Relaxed structures from a DFT study of Ca on Cu's site at the top of the slip by 1/2[1-10] on (110) in Cu (Fm-3m)

They can include metastable forms and reference structures, such as a clean host or a free molecule. Learned potentials proposed many of the starting structures, and made any amorphous part.

A guest at one site (CaCu135), relaxed in r2SCAN with the slip held:
136
Lattice="5.0568 -7.1514 0 5.0568 7.1514 0 0 -1.7878 21.5596" pbc="T T T"
Cu 3.794 -5.362 0.704
Cu 6.32 -5.362 0.704
Cu 1.264 -1.792 0.698
Cu 3.792 -1.784 0.707
Cu 6.321 -1.784 0.707
Cu 8.85 -1.792 0.698
Cu 3.791 1.787 0.702
Cu 6.322 1.787 0.702
Cu 5.057 -7.153 1.941
Cu 2.529 -3.576 1.957
Cu 5.057 -3.57 1.961
Cu 7.584 -3.576 1.957
Cu 2.528 0 1.955
Cu 5.057 0.002 1.966
Cu 7.585 0 1.955
Cu 5.057 3.57 1.954
Cu 3.791 -5.361 3.204
Cu 6.322 -5.361 3.204
Cu 1.267 -1.791 3.2
Cu 3.794 -1.783 3.223
Cu 6.32 -1.783 3.223
Cu 8.847 -1.791 3.2
Cu 3.794 1.784 3.219
Cu 6.32 1.784 3.219
Cu 5.057 -7.153 4.419
Cu 2.528 -3.576 4.462
Cu 5.057 -3.572 4.466
Cu 7.585 -3.576 4.462
Cu 2.535 0 4.465
Cu 5.057 0.001 4.492
Cu 7.579 0 4.465
Cu 5.057 3.572 4.46
Cu 3.793 -5.372 5.695
Cu 6.32 -5.372 5.695
Cu 1.264 -1.78 5.692
Cu 3.799 -1.791 5.747
Cu 6.315 -1.791 5.747
Cu 8.849 -1.78 5.692
Cu 3.799 1.792 5.744
Cu 6.315 1.792 5.744
Cu 5.057 -7.154 6.91
Cu 2.528 -3.575 6.944
Cu 7.585 -3.575 6.944
Cu 5.057 -3.603 6.971
Cu 2.54 0.001 6.968
Cu 5.057 0.001 7.011
Cu 7.573 0.001 6.968
Cu 5.057 3.602 6.967
Cu 3.706 -5.335 8.182
Cu 6.407 -5.335 8.182
Cu 1.35 -1.815 8.18
Cu 8.764 -1.815 8.18
Cu 3.834 -1.854 8.307
Cu 6.28 -1.854 8.307
Cu 3.833 1.853 8.306
Cu 6.28 1.853 8.306
Cu 2.715 -0.001 9.401
Cu 7.399 -0.001 9.401
Cu 5.057 -3.739 9.472
Cu 2.528 -3.576 9.493
Cu 7.585 -3.576 9.493
Cu 5.057 -0.001 9.468
Cu 5.057 3.739 9.465
Ca 5.057 -7.149 9.683
Cu 5.057 -1.843 10.897
Cu 5.057 1.844 10.892
Cu 2.427 -1.747 10.962
Cu 7.686 -1.747 10.962
Cu 2.426 1.747 10.961
Cu 7.687 1.747 10.961
Cu 5.057 -5.212 11.304
Cu 5.057 5.211 11.302
Cu 3.794 0.001 12.069
Cu 6.32 0.001 12.069
Cu 3.75 -3.485 12.195
Cu 6.363 -3.485 12.195
Cu 3.748 3.484 12.192
Cu 6.366 3.484 12.192
Cu 1.254 -0.001 12.306
Cu 8.86 -0.001 12.306
Cu 5.057 -1.748 13.425
Cu 5.057 1.749 13.421
Cu 2.511 -1.778 13.472
Cu 7.602 -1.778 13.472
Cu 2.509 1.777 13.471
Cu 7.604 1.777 13.471
Cu 5.057 -5.346 13.624
Cu 5.057 5.347 13.621
Cu 3.791 -3.545 14.727
Cu 6.322 -3.545 14.727
Cu 3.785 0 14.685
Cu 6.329 0 14.685
Cu 3.79 3.545 14.724
Cu 6.323 3.545 14.724
Cu 1.265 0 14.798
Cu 8.848 0 14.798
Cu 5.057 -5.344 16.046
Cu 2.522 -1.79 15.985
Cu 5.057 -1.768 15.967
Cu 7.591 -1.79 15.985
Cu 2.521 1.79 15.984
Cu 5.057 1.768 15.962
Cu 7.592 1.79 15.984
Cu 5.057 5.344 16.042
Cu 3.791 -3.56 17.244
Cu 6.322 -3.56 17.244
Cu 3.787 0 17.224
Cu 6.327 0 17.224
Cu 3.791 3.561 17.24
Cu 6.323 3.561 17.24
Cu 1.261 0 17.273
Cu 8.852 0 17.273
Cu 5.057 -5.353 18.52
Cu 2.525 -1.789 18.497
Cu 5.057 -1.779 18.49
Cu 7.589 -1.789 18.497
Cu 2.525 1.789 18.497
Cu 5.057 1.778 18.486
Cu 7.589 1.789 18.497
Cu 5.057 5.353 18.516
Cu 3.791 -0.001 19.746
Cu 6.323 -0.001 19.746
Cu 3.793 -3.568 19.756
Cu 6.321 -3.568 19.756
Cu 1.263 0.001 19.765
Cu 8.851 0.001 19.765
Cu 3.792 3.568 19.751
Cu 6.322 3.568 19.751
Cu 5.057 -5.357 21.017
Cu 2.526 -1.788 21.006
Cu 5.057 -1.784 21.009
Cu 7.587 -1.788 21.006
Cu 2.526 1.788 21.007
Cu 5.057 1.782 21.002
Cu 7.587 1.788 21.007
Cu 5.057 5.359 21.007

A guest at one site (CaCu135), relaxed in r2SCAN with the slip held:
136
Lattice="5.0568 -7.1514 0 5.0568 7.1514 0 0 -1.7878 21.5596" pbc="T T T"
Cu 3.791 -5.363 0.698
Cu 6.321 -5.364 0.685
Cu 1.264 -1.788 0.697
Cu 3.793 -1.788 0.696
Cu 6.321 -1.787 0.701
Cu 8.849 -1.788 0.696
Cu 3.794 1.788 0.698
Cu 6.321 1.788 0.701
Cu 5.054 -7.151 1.951
Cu 2.526 -3.577 1.957
Cu 5.054 -3.576 1.953
Cu 7.588 -3.576 1.953
Cu 2.532 0.001 1.951
Cu 5.058 0.001 1.96
Cu 7.583 0.001 1.96
Cu 5.059 3.574 1.957
Cu 3.788 -5.363 3.222
Cu 6.321 -5.363 3.179
Cu 1.264 -1.783 3.214
Cu 3.792 -1.788 3.204
Cu 6.321 -1.792 3.219
Cu 8.85 -1.788 3.204
Cu 3.797 1.788 3.222
Cu 6.321 1.787 3.221
Cu 5.057 -7.141 4.458
Cu 2.523 -3.574 4.473
Cu 5.057 -3.586 4.461
Cu 7.585 -3.586 4.461
Cu 2.528 0.01 4.458
Cu 5.061 -0.002 4.476
Cu 7.581 -0.002 4.476
Cu 5.062 3.578 4.473
Cu 6.321 -5.364 5.687
Cu 1.264 -1.765 5.741
Cu 3.792 -1.787 5.686
Cu 6.321 -1.811 5.747
Cu 8.85 -1.787 5.686
Cu 6.321 1.787 5.737
Cu 3.793 -5.363 5.761
Cu 3.793 1.788 5.761
Cu 4.995 -7.188 6.961
Cu 2.502 -3.543 6.974
Cu 4.994 -3.538 6.962
Cu 7.648 -3.538 6.962
Cu 2.59 -0.036 6.961
Cu 5.083 -0.035 6.979
Cu 7.558 -0.035 6.979
Cu 5.083 3.609 6.974
Cu 3.794 -1.788 8.243
Cu 8.848 -1.788 8.243
Cu 3.662 -5.364 8.314
Cu 3.923 1.787 8.314
Cu 6.321 1.786 8.261
Cu 6.321 -1.954 8.371
Cu 1.264 -1.626 8.355
Ca 6.321 -5.357 8.494
Cu 2.433 -3.529 9.42
Cu 5.148 -0.046 9.428
Cu 7.494 -0.046 9.428
Cu 5.152 3.623 9.42
Cu 4.794 -7.23 9.63
Cu 4.782 -3.498 9.639
Cu 7.86 -3.498 9.639
Cu 2.792 -0.078 9.63
Cu 4.998 1.791 10.906
Cu 7.644 1.791 10.906
Cu 2.515 -1.861 11.05
Cu 5.07 5.29 11.05
Cu 5.068 -5.365 11.073
Cu 5.076 -1.716 11.053
Cu 7.566 -1.716 11.053
Cu 2.517 1.786 11.073
Cu 6.321 3.501 12.147
Cu 3.81 -3.577 12.185
Cu 6.321 -3.554 12.158
Cu 1.264 -0.025 12.153
Cu 3.778 0 12.182
Cu 8.864 0 12.182
Cu 6.321 0.079 12.15
Cu 3.775 3.575 12.185
Cu 5.041 1.788 13.446
Cu 7.601 1.788 13.446
Cu 5.067 -5.364 13.503
Cu 2.523 -1.804 13.48
Cu 5.064 -1.771 13.483
Cu 7.578 -1.771 13.483
Cu 2.518 1.787 13.503
Cu 5.062 5.348 13.48
Cu 3.798 -3.575 14.715
Cu 6.321 -3.568 14.715
Cu 1.264 -0.01 14.711
Cu 3.788 0 14.714
Cu 6.321 0.017 14.706
Cu 8.854 0 14.714
Cu 3.787 3.576 14.715
Cu 6.321 3.56 14.701
Cu 5.061 -5.364 15.987
Cu 2.528 -1.793 15.975
Cu 5.057 -1.782 15.978
Cu 7.585 -1.782 15.978
Cu 2.524 1.787 15.987
Cu 5.053 1.788 15.967
Cu 7.589 1.788 15.967
Cu 5.057 5.358 15.975
Cu 3.794 -3.576 17.229
Cu 6.321 -3.571 17.23
Cu 1.264 -0.005 17.227
Cu 3.792 0 17.228
Cu 6.321 0.005 17.226
Cu 8.85 0 17.228
Cu 3.791 3.576 17.229
Cu 6.321 3.571 17.222
Cu 5.058 -5.363 18.491
Cu 2.529 -1.791 18.486
Cu 5.058 -1.785 18.489
Cu 7.584 -1.785 18.489
Cu 2.527 1.788 18.491
Cu 5.057 1.788 18.485
Cu 7.585 1.788 18.485
Cu 5.056 5.361 18.486
Cu 3.794 -3.576 19.743
Cu 6.321 -3.574 19.745
Cu 1.264 -0.001 19.737
Cu 3.792 0 19.743
Cu 6.321 0.001 19.745
Cu 8.85 0 19.743
Cu 3.791 3.575 19.743
Cu 6.321 3.575 19.74
Cu 5.057 -5.364 21.003
Cu 2.529 -1.789 21
Cu 5.057 -1.788 21.003
Cu 7.585 -1.788 21.003
Cu 2.528 1.788 21.003
Cu 5.057 1.788 21
Cu 7.585 1.788 21
Cu 5.057 5.363 21

A guest at one site (CaCu135), relaxed in r2SCAN with the slip held:
136
Lattice="5.0568 -7.1514 0 5.0568 7.1514 0 0 -1.7878 21.5596" pbc="T T T"
Cu 3.791 -5.359 0.681
Cu 6.323 -5.359 0.681
Cu 1.266 -1.792 0.68
Cu 3.792 -1.782 0.697
Cu 6.321 -1.782 0.697
Cu 8.848 -1.792 0.68
Cu 3.793 1.782 0.695
Cu 6.321 1.782 0.695
Cu 5.057 -7.151 1.889
Cu 2.528 -3.576 1.941
Cu 5.057 -3.569 1.948
Cu 7.585 -3.576 1.941
Cu 5.057 3.568 1.946
Cu 2.528 0 1.955
Cu 5.057 0 1.966
Cu 7.586 0 1.955
Cu 3.795 -5.365 3.187
Cu 6.318 -5.365 3.187
Cu 1.262 -1.786 3.184
Cu 3.792 -1.78 3.223
Cu 6.321 -1.78 3.223
Cu 8.852 -1.786 3.184
Cu 3.793 1.78 3.22
Cu 6.32 1.78 3.22
Cu 5.057 -7.152 4.363
Cu 2.528 -3.576 4.426
Cu 7.586 -3.576 4.426
Cu 5.057 -3.572 4.464
Cu 2.516 0.001 4.496
Cu 5.057 0 4.494
Cu 7.598 0.001 4.496
Cu 5.057 3.572 4.461
Cu 3.726 -5.278 5.69
Cu 6.388 -5.278 5.69
Cu 1.33 -1.872 5.686
Cu 8.784 -1.872 5.686
Cu 3.812 -1.823 5.757
Cu 6.302 -1.823 5.757
Cu 3.812 1.821 5.755
Cu 6.302 1.821 5.755
Cu 5.057 -3.634 7.031
Cu 2.649 -0.001 6.987
Cu 5.057 -0.001 7
Cu 7.465 -0.001 6.987
Cu 5.057 3.633 7.024
Ca 5.057 -7.15 7.051
Cu 2.528 -3.575 7.052
Cu 7.586 -3.575 7.052
Cu 3.795 -1.808 8.32
Cu 6.318 -1.808 8.32
Cu 3.796 1.806 8.318
Cu 6.318 1.806 8.318
Cu 3.757 -5.278 8.473
Cu 6.357 -5.278 8.473
Cu 1.3 -1.872 8.467
Cu 8.813 -1.872 8.467
Cu 2.529 -0.001 9.434
Cu 7.584 -0.001 9.434
Cu 5.057 -3.512 9.531
Cu 5.057 -0.001 9.456
Cu 5.057 3.514 9.524
Cu 2.526 -3.576 9.613
Cu 7.587 -3.576 9.613
Cu 5.057 -7.151 9.691
Cu 5.057 -5.302 11.02
Cu 2.522 -1.729 11.008
Cu 5.057 -1.738 11.013
Cu 7.591 -1.729 11.008
Cu 2.521 1.728 11.007
Cu 5.057 1.74 11.007
Cu 7.593 1.728 11.007
Cu 5.057 5.302 11.018
Cu 3.782 -3.55 12.139
Cu 6.332 -3.55 12.139
Cu 3.78 3.55 12.138
Cu 6.333 3.55 12.138
Cu 1.242 0 12.182
Cu 3.791 0 12.198
Cu 6.322 0 12.198
Cu 8.871 0 12.182
Cu 5.057 -5.344 13.462
Cu 2.52 -1.791 13.463
Cu 5.057 -1.792 13.472
Cu 7.593 -1.791 13.463
Cu 2.52 1.791 13.463
Cu 5.057 1.792 13.468
Cu 7.594 1.791 13.463
Cu 5.057 5.343 13.458
Cu 3.791 -3.572 14.7
Cu 6.323 -3.572 14.7
Cu 1.26 0 14.707
Cu 3.789 0 14.711
Cu 6.324 0 14.711
Cu 8.853 0 14.707
Cu 3.791 3.572 14.698
Cu 6.322 3.572 14.698
Cu 5.057 -5.358 15.963
Cu 2.526 -1.789 15.965
Cu 5.057 -1.788 15.97
Cu 7.587 -1.789 15.965
Cu 2.527 1.789 15.965
Cu 5.057 1.787 15.967
Cu 7.587 1.789 15.965
Cu 5.057 5.359 15.958
Cu 3.792 -3.573 17.22
Cu 6.321 -3.573 17.22
Cu 1.263 0.001 17.218
Cu 3.792 -0.001 17.222
Cu 6.322 -0.001 17.222
Cu 8.851 0.001 17.218
Cu 3.792 3.573 17.216
Cu 6.321 3.573 17.216
Cu 5.057 -5.36 18.476
Cu 2.526 -1.788 18.476
Cu 5.057 -1.788 18.484
Cu 7.587 -1.788 18.476
Cu 2.527 1.788 18.476
Cu 5.057 1.785 18.478
Cu 7.586 1.788 18.476
Cu 5.057 5.363 18.465
Cu 3.791 -3.574 19.738
Cu 6.322 -3.574 19.738
Cu 1.263 0.002 19.732
Cu 3.791 -0.001 19.737
Cu 6.322 -0.001 19.737
Cu 8.851 0.002 19.732
Cu 3.793 3.574 19.73
Cu 6.32 3.574 19.73
Cu 5.057 -5.357 20.993
Cu 2.527 -1.788 20.992
Cu 5.057 -1.788 21
Cu 7.587 -1.788 20.992
Cu 2.528 1.787 20.99
Cu 5.057 1.782 20.992
Cu 7.585 1.787 20.99
Cu 5.057 5.363 20.97

A guest at one site (CaCu135), relaxed in r2SCAN with the slip held:
136
Lattice="5.0568 -7.1514 0 5.0568 7.1514 0 0 -1.7878 21.5596" pbc="T T T"
Ca 6.321 -5.364 0.717
Cu 3.793 -1.788 0.715
Cu 6.321 -1.835 0.718
Cu 8.849 -1.788 0.715
Cu 1.264 -1.74 0.712
Cu 3.913 1.788 0.715
Cu 6.321 1.788 0.715
Cu 8.729 1.788 0.715
Cu 2.51 -3.552 1.99
Cu 5.074 -0.023 1.992
Cu 7.568 -0.023 1.992
Cu 5.075 3.599 1.99
Cu 4.992 -3.487 2.068
Cu 7.65 -3.487 2.068
Cu 2.593 -0.089 2.064
Cu 10.049 -0.089 2.064
Cu 3.809 -5.364 3.244
Cu 3.776 1.787 3.244
Cu 1.264 -1.799 3.287
Cu 3.793 -1.788 3.333
Cu 6.321 -1.776 3.291
Cu 8.849 -1.788 3.333
Cu 6.321 1.788 3.25
Cu 6.321 -5.362 3.402
Cu 2.53 -3.587 4.525
Cu 5.057 0.011 4.528
Cu 7.585 0.011 4.528
Cu 5.055 3.565 4.525
Cu 5.06 -7.151 4.564
Cu 5.06 -3.576 4.566
Cu 7.582 -3.576 4.566
Cu 2.525 0.001 4.564
Cu 3.795 -5.364 5.797
Cu 1.264 -1.797 5.808
Cu 3.793 -1.788 5.817
Cu 6.321 -1.779 5.811
Cu 8.849 -1.788 5.817
Cu 3.79 1.787 5.797
Cu 6.321 1.788 5.787
Cu 6.321 -5.363 5.875
Cu 2.529 -3.583 7.037
Cu 5.056 0.007 7.04
Cu 7.586 0.007 7.04
Cu 5.056 3.568 7.037
Cu 5.055 -7.156 7.055
Cu 5.055 -3.571 7.057
Cu 7.587 -3.571 7.057
Cu 2.53 -0.005 7.055
Cu 6.321 1.786 8.343
Cu 3.796 -5.364 8.353
Cu 6.321 -5.363 8.383
Cu 1.264 -1.793 8.352
Cu 3.792 -1.787 8.355
Cu 6.321 -1.783 8.353
Cu 8.85 -1.787 8.355
Cu 3.79 1.787 8.353
Cu 5.057 -7.155 9.503
Cu 2.529 -3.58 9.492
Cu 5.055 -3.569 9.504
Cu 7.586 -3.569 9.504
Cu 2.528 -0.004 9.503
Cu 5.056 0.002 9.496
Cu 7.586 0.002 9.496
Cu 5.057 3.571 9.492
Cu 5.056 -5.362 10.975
Cu 2.53 -1.795 10.973
Cu 5.058 -1.782 10.979
Cu 7.584 -1.782 10.979
Cu 2.53 1.79 10.975
Cu 5.057 1.787 10.975
Cu 7.584 1.787 10.975
Cu 5.055 5.356 10.973
Cu 3.794 -3.576 12.119
Cu 6.321 -3.573 12.12
Cu 1.264 -0.002 12.104
Cu 3.79 0 12.119
Cu 6.321 0.002 12.129
Cu 8.852 0 12.119
Cu 3.791 3.575 12.119
Cu 6.321 3.572 12.121
Cu 5.058 -5.361 13.425
Cu 2.528 -1.79 13.423
Cu 5.056 -1.786 13.432
Cu 7.586 -1.786 13.432
Cu 2.527 1.79 13.425
Cu 5.055 1.787 13.429
Cu 7.587 1.787 13.429
Cu 5.057 5.361 13.423
Cu 1.264 0 14.639
Cu 3.793 -3.576 14.663
Cu 6.321 -3.57 14.666
Cu 3.791 0 14.665
Cu 6.321 0 14.674
Cu 8.851 0 14.665
Cu 3.792 3.575 14.663
Cu 6.321 3.57 14.665
Cu 5.055 -5.359 15.921
Cu 2.53 -1.792 15.92
Cu 5.056 -1.781 15.938
Cu 7.586 -1.781 15.938
Cu 2.53 1.792 15.921
Cu 5.056 1.781 15.935
Cu 7.585 1.781 15.935
Cu 5.055 5.359 15.92
Cu 1.264 0 17.119
Cu 3.793 -3.576 17.175
Cu 6.321 -3.567 17.184
Cu 3.791 0 17.194
Cu 6.321 0 17.203
Cu 8.851 0 17.194
Cu 3.792 3.576 17.175
Cu 6.321 3.566 17.181
Cu 5.06 -5.364 18.424
Cu 2.525 -1.787 18.422
Cu 2.525 1.787 18.424
Cu 5.06 5.364 18.422
Cu 5.055 -1.777 18.463
Cu 7.587 -1.777 18.463
Cu 5.057 1.777 18.459
Cu 7.585 1.777 18.459
Cu 1.264 -0.001 19.592
Cu 3.792 -3.575 19.659
Cu 6.321 -3.565 19.704
Cu 3.776 0.001 19.748
Cu 6.321 0 19.74
Cu 8.866 0.001 19.748
Cu 3.793 3.576 19.659
Cu 6.321 3.564 19.701
Cu 4.992 -5.275 20.927
Cu 2.593 -1.876 20.923
Cu 2.593 1.876 20.927
Cu 4.993 5.276 20.923
Cu 5.075 -1.811 21
Cu 7.567 -1.811 21
Cu 5.074 1.81 20.998
Cu 7.568 1.81 20.998

A guest at one site (CaCu135), relaxed in r2SCAN with the slip held:
136
Lattice="5.0568 -7.1514 0 5.0568 7.1514 0 0 -1.7878 21.5596" pbc="T T T"
Cu 1.246 -1.765 0.725
Cu 8.867 -1.765 0.725
Cu 3.81 1.766 0.727
Cu 6.303 1.766 0.727
Cu 3.728 -1.701 0.804
Cu 6.385 -1.701 0.804
Cu 1.329 1.7 0.8
Cu 8.785 1.7 0.8
Cu 5.057 -7.162 2.02
Cu 2.544 -3.576 1.978
Cu 7.569 -3.576 1.978
Cu 5.057 0.011 2.024
Cu 5.057 3.576 1.985
Cu 5.057 -3.575 2.134
Cu 2.529 0 2.065
Cu 7.585 0 2.065
Cu 3.796 -5.363 3.303
Cu 6.318 -5.363 3.303
Cu 1.265 -1.799 3.264
Cu 3.795 -1.788 3.306
Cu 6.318 -1.788 3.306
Cu 8.848 -1.799 3.264
Cu 3.792 1.798 3.267
Cu 6.321 1.798 3.267
Cu 5.057 -7.161 4.537
Cu 2.53 -3.576 4.527
Cu 7.584 -3.576 4.527
Cu 2.528 0 4.546
Cu 5.057 0.01 4.539
Cu 7.585 0 4.546
Cu 5.057 3.576 4.518
Cu 5.057 -3.575 4.6
Cu 3.791 -5.368 5.81
Cu 6.322 -5.368 5.81
Cu 1.265 -1.794 5.793
Cu 3.791 -1.783 5.812
Cu 6.322 -1.783 5.812
Cu 8.849 -1.794 5.793
Cu 3.792 1.794 5.795
Cu 6.321 1.794 5.795
Cu 5.057 -7.158 7.038
Cu 2.53 -3.576 7.04
Cu 7.583 -3.576 7.04
Cu 2.528 0.001 7.042
Cu 5.057 0.007 7.04
Cu 7.586 0.001 7.042
Cu 5.057 3.575 7.031
Cu 5.057 -3.575 7.065
Cu 3.795 -5.364 8.35
Cu 6.319 -5.364 8.35
Cu 1.266 -1.791 8.341
Cu 8.848 -1.791 8.341
Cu 3.791 1.789 8.344
Cu 6.323 1.789 8.344
Cu 3.793 -1.784 8.351
Cu 6.32 -1.784 8.351
Cu 5.057 -7.161 9.488
Cu 2.529 -3.576 9.493
Cu 5.057 -3.57 9.506
Cu 7.585 -3.576 9.493
Cu 2.526 0 9.493
Cu 5.057 0.007 9.494
Cu 7.588 0 9.493
Cu 5.057 3.572 9.486
Cu 5.057 -5.369 10.954
Cu 2.531 -1.788 10.967
Cu 5.057 -1.778 10.972
Cu 7.583 -1.788 10.967
Cu 2.528 1.788 10.967
Cu 5.057 1.791 10.974
Cu 7.585 1.788 10.967
Cu 5.057 5.357 10.966
Cu 3.795 -3.575 12.11
Cu 6.319 -3.575 12.11
Cu 1.263 -0.003 12.11
Cu 3.791 0.003 12.119
Cu 6.322 0.003 12.119
Cu 8.85 -0.003 12.11
Cu 3.791 3.575 12.117
Cu 6.323 3.575 12.117
Cu 5.057 -5.364 13.396
Cu 2.529 -1.789 13.418
Cu 5.057 -1.781 13.423
Cu 7.584 -1.789 13.418
Cu 2.527 1.788 13.42
Cu 5.057 1.789 13.429
Cu 7.587 1.788 13.42
Cu 5.057 5.357 13.42
Cu 3.791 -3.571 14.65
Cu 6.322 -3.571 14.65
Cu 1.266 -0.005 14.648
Cu 8.848 -0.005 14.648
Cu 3.792 0.007 14.668
Cu 6.322 0.007 14.668
Cu 3.792 3.569 14.665
Cu 6.321 3.569 14.665
Cu 5.057 -5.364 15.86
Cu 2.528 -1.788 15.915
Cu 5.057 -1.778 15.924
Cu 7.585 -1.788 15.915
Cu 2.527 1.788 15.933
Cu 5.057 1.788 15.943
Cu 7.587 1.788 15.933
Cu 5.057 5.354 15.921
Cu 3.796 -3.576 17.157
Cu 6.318 -3.576 17.157
Cu 1.261 0 17.154
Cu 3.791 0.011 17.196
Cu 6.322 0.011 17.196
Cu 8.852 0 17.154
Cu 3.792 3.565 17.193
Cu 6.321 3.565 17.193
Cu 5.057 -5.364 18.326
Cu 2.528 -1.788 18.395
Cu 5.057 -1.777 18.44
Cu 7.585 -1.788 18.395
Cu 5.057 5.352 18.437
Cu 2.512 1.789 18.482
Cu 5.057 1.788 18.476
Cu 7.601 1.789 18.482
Cu 3.728 -3.488 19.66
Cu 6.386 -3.488 19.66
Cu 1.328 -0.087 19.656
Cu 8.785 -0.087 19.656
Cu 3.811 -0.023 19.735
Cu 6.303 -0.023 19.735
Cu 3.81 3.598 19.733
Cu 6.303 3.598 19.733
Ca 5.057 -5.364 21.01
Cu 2.528 -1.788 21.01
Cu 5.057 -1.834 21.013
Cu 7.585 -1.788 21.01
Cu 0 -1.741 21.007
Cu 2.648 1.788 21.01
Cu 5.057 1.788 21.01
Cu 7.465 1.788 21.01
